Relaxed surfaces of Mn3Fe3Si2 (R3m)

Miller indices refer to the conventional cell with roughly a = 4.0 Å, c = 19.5 Å. A slab's termination, or an adsorbate's site, needn't be the most stable one. Unless it was free, the lattice is the bulk crystal's, which may come from another functional.

A (01-18) slab (36 Fe, 36 Mn and 24 Si atoms), relaxed in r2SCAN with the first 32 atoms held:
96
Lattice="4.0604 0 0 0 23.0212 0 0 0 24.5847" pbc="T T F"
Fe 0 4.27 11.219
Mn 2.03 8.604 11.243
Fe 2.03 11.476 11.235
Fe 0 15.781 11.219
Mn 2.03 20.115 11.243
Fe 2.03 22.987 11.235
Si 0 1.422 11.26
Mn 2.03 2.888 11.299
Mn 2.03 5.758 11.288
Si 0 7.184 11.27
Fe 0 10.102 11.327
Si 0 12.932 11.26
Mn 2.03 14.399 11.299
Mn 2.03 17.269 11.288
Si 0 18.695 11.27
Fe 0 21.613 11.327
Mn 0 0.024 13.338
Fe 2.03 1.405 13.258
Mn 0 2.893 13.327
Si 2.03 4.319 13.309
Mn 0 5.739 13.283
Fe 0 8.611 13.275
Si 2.03 10.068 13.299
Mn 0 11.534 13.338
Fe 2.03 12.916 13.258
Mn 0 14.404 13.327
Si 2.03 15.83 13.309
Mn 0 17.25 13.283
Fe 0 20.122 13.275
Si 2.03 21.578 13.299
Fe 2.03 7.237 13.366
Fe 2.03 18.748 13.366
Mn 2.03 2.876 6.983
Mn 2.03 14.387 6.983
Mn 2.03 8.49 7.106
Fe 0 9.941 7.134
Mn 2.03 20.001 7.106
Fe 0 21.452 7.134
Mn 2.03 0.002 7.153
Si 0 1.446 7.214
Si 0 7.089 7.233
Mn 2.03 11.513 7.153
Si 0 12.957 7.214
Si 0 18.599 7.233
Fe 0 4.359 7.283
Fe 2.03 5.729 7.294
Fe 0 15.87 7.283
Fe 2.03 17.24 7.294
Fe 2.03 1.479 9.243
Fe 0 2.848 9.234
Si 2.03 4.265 9.213
Fe 2.03 7.148 9.228
Mn 0 8.623 9.246
Si 2.03 9.988 9.194
Mn 0 11.45 9.202
Fe 2.03 12.99 9.243
Fe 0 14.358 9.234
Si 2.03 15.775 9.213
Fe 2.03 18.659 9.228
Mn 0 20.133 9.246
Si 2.03 21.498 9.194
Mn 0 22.961 9.202
Mn 0 5.728 9.289
Mn 0 17.238 9.289
Si 0 1.48 15.332
Mn 2.03 2.871 15.294
Fe 2.03 5.766 15.298
Mn 2.03 8.649 15.345
Fe 0 10.06 15.331
Si 0 12.991 15.332
Mn 2.03 14.382 15.294
Fe 2.03 17.276 15.298
Mn 2.03 20.16 15.345
Fe 0 21.57 15.331
Mn 2.03 0.051 15.383
Fe 0 4.395 15.358
Si 0 7.154 15.392
Mn 2.03 11.561 15.383
Fe 0 15.906 15.358
Si 0 18.664 15.392
Fe 0 2.945 17.245
Fe 0 14.455 17.245
Si 2.03 4.285 17.317
Fe 2.03 7.136 17.288
Si 2.03 15.796 17.317
Fe 2.03 18.647 17.288
Fe 2.03 1.651 17.402
Si 2.03 10.058 17.371
Fe 2.03 13.162 17.402
Si 2.03 21.569 17.371
Mn 0 0.017 17.462
Mn 0 8.636 17.5
Mn 0 11.528 17.462
Mn 0 20.146 17.5
Mn 0 5.671 17.567
Mn 0 17.181 17.567

A (11-20) slab (36 Fe, 36 Mn and 24 Si atoms), relaxed in r2SCAN:
96
Lattice="7.0328 0 0 -2.3443 13.3511 0 0 0 24.431" pbc="T T F"
Mn 0.063 0.033 7.008
Mn 2.352 1.665 6.996
Mn 4.727 3.335 6.973
Mn 2.407 6.708 7.008
Mn 4.696 8.34 6.996
Mn 0.039 10.011 6.973
Si 0.038 2.531 7.12
Si 2.382 9.206 7.12
Fe 4.707 0.738 7.208
Si 4.743 5.842 7.248
Fe 0.019 7.413 7.208
Si 0.055 12.518 7.248
Fe 2.277 4.182 7.264
Fe -0.019 4.947 7.29
Fe 4.622 10.857 7.264
Fe 2.326 11.623 7.29
Fe 1.184 0.765 9.15
Si 3.52 2.518 9.112
Fe 3.529 7.44 9.15
Si -1.169 9.194 9.112
Mn 3.553 0.049 9.231
Mn 5.869 1.706 9.156
Mn 1.145 3.296 9.204
Fe 5.818 4.236 9.213
Fe 3.487 4.97 9.205
Si 1.203 5.858 9.163
Mn -1.136 6.725 9.231
Mn 1.181 8.382 9.156
Mn 3.489 9.972 9.204
Fe 1.129 10.912 9.213
Fe -1.202 11.646 9.205
Si 3.547 12.533 9.163
Mn 0.006 0.049 11.202
Fe 4.707 0.801 11.222
Mn 2.34 1.71 11.164
Si -0.036 2.509 11.206
Mn 4.644 3.311 11.203
Fe 2.314 4.262 11.217
Fe -0.023 4.988 11.211
Si 4.677 5.846 11.196
Mn 2.35 6.725 11.202
Fe 0.018 7.477 11.222
Mn 4.684 8.386 11.164
Si 2.308 9.185 11.206
Mn -0.045 9.986 11.203
Fe 4.658 10.937 11.217
Fe 2.321 11.664 11.211
Si -0.012 12.521 11.196
Mn 3.522 0.049 13.229
Fe 1.19 0.801 13.209
Si 3.48 2.509 13.226
Mn 1.127 3.311 13.228
Fe 5.83 4.262 13.215
Fe 3.493 4.988 13.22
Si 1.16 5.846 13.235
Mn -1.166 6.725 13.229
Fe 3.535 7.477 13.209
Si -1.208 9.185 13.226
Mn 3.471 9.986 13.228
Fe 1.142 10.937 13.215
Fe -1.195 11.664 13.22
Si 3.504 12.521 13.235
Mn 5.856 1.71 13.267
Mn 1.168 8.386 13.267
Mn 0.036 0.049 15.2
Mn 4.661 3.296 15.227
Fe 2.301 4.236 15.218
Fe -0.029 4.97 15.226
Mn 2.38 6.725 15.2
Mn -0.027 9.972 15.227
Fe 4.646 10.912 15.218
Fe 2.315 11.646 15.226
Fe 4.701 0.765 15.281
Mn 2.353 1.706 15.275
Si 0.004 2.518 15.319
Si 4.72 5.858 15.268
Fe 0.012 7.44 15.281
Mn 4.697 8.382 15.275
Si 2.348 9.194 15.319
Si 0.031 12.533 15.268
Fe 3.498 4.947 17.141
Fe -1.191 11.623 17.141
Fe 1.191 0.738 17.223
Fe 5.794 4.182 17.167
Si 1.227 5.842 17.183
Fe 3.535 7.413 17.223
Fe 1.105 10.857 17.167
Si 3.571 12.518 17.183
Si 3.554 2.531 17.311
Si -1.135 9.206 17.311
Mn 3.579 0.033 17.423
Mn 5.868 1.665 17.435
Mn -1.109 6.708 17.423
Mn 1.18 8.34 17.435
Mn 1.211 3.335 17.458
Mn 3.555 10.011 17.458

A (0001) slab (6 Fe, 6 Mn and 4 Si atoms, net moment 1.1 μB), relaxed in r2SCAN with the first 6 atoms held:
16
Lattice="4.0604 0 0 -2.0302 3.5164 0 0 0 26.8951" pbc="T T F"
Fe 2.03 1.172 11.333
Si 0 2.344 12.197
Mn 0 0 13.079
Fe 2.03 1.172 13.816
Mn 0 2.344 14.735
Si 0 0 15.547
Fe 0 2.344 7.178
Mn 0 0 8.14
Si 2.03 1.172 8.662
Mn 0 2.344 9.681
Fe 0 0 10.635
Mn 2.03 1.172 16.315
Fe 0 2.344 17.279
Fe 0 0 18.1
Si 2.03 1.172 18.75
Mn 0 2.344 19.737

A (01-15) slab (24 Fe, 24 Mn and 16 Si atoms), relaxed in r2SCAN with the first 24 atoms held:
64
Lattice="4.0604 0 0 0 17.7664 0 0 0 24.4549" pbc="T T F"
Fe 0 3.734 10.392
Fe 2.03 12.618 10.392
Fe 2.03 2.418 10.796
Fe 0 11.301 10.796
Mn 0 0.941 11.059
Mn 2.03 9.824 11.059
Si 0 8.448 11.41
Si 2.03 17.331 11.41
Mn 2.03 7.064 11.756
Mn 0 15.948 11.756
Fe 0 5.6 12.03
Fe 2.03 14.483 12.03
Mn 2.03 4.274 12.425
Mn 0 13.157 12.425
Si 0 2.838 12.724
Si 2.03 11.721 12.724
Fe 2.03 1.414 13.034
Fe 0 10.298 13.034
Fe 0 0.098 13.439
Fe 2.03 8.981 13.439
Mn 0 7.504 13.702
Mn 2.03 16.388 13.702
Si 2.03 6.128 14.053
Si 0 15.011 14.053
Mn 2.03 8.807 7.16
Mn 0 17.691 7.16
Si 0 7.373 7.554
Si 2.03 16.256 7.554
Fe 2.03 6.113 7.87
Fe 0 14.996 7.87
Mn 2.03 3.253 8.236
Fe 0 4.795 8.178
Mn 0 12.136 8.236
Fe 2.03 13.678 8.178
Si 0 1.887 8.783
Si 2.03 10.77 8.783
Mn 2.03 0.532 9.015
Mn 0 9.416 9.015
Fe 2.03 7.932 9.447
Fe 0 16.816 9.447
Mn 0 6.564 9.848
Mn 2.03 15.448 9.848
Si 2.03 5.127 10.072
Si 0 14.01 10.072
Mn 0 4.77 14.408
Mn 2.03 13.654 14.408
Fe 2.03 3.325 14.695
Fe 0 12.208 14.695
Mn 0 1.93 15.064
Mn 2.03 10.813 15.064
Si 2.03 0.471 15.488
Fe 2.03 7.978 15.541
Si 0 9.354 15.488
Fe 0 16.861 15.541
Fe 0 6.823 16.113
Fe 2.03 15.706 16.113
Mn 2.03 5.243 16.472
Mn 0 14.126 16.472
Si 0 3.813 16.703
Si 2.03 12.696 16.703
Mn 2.03 2.437 17.081
Mn 0 11.321 17.081
Fe 0 0.737 17.177
Fe 2.03 9.62 17.177
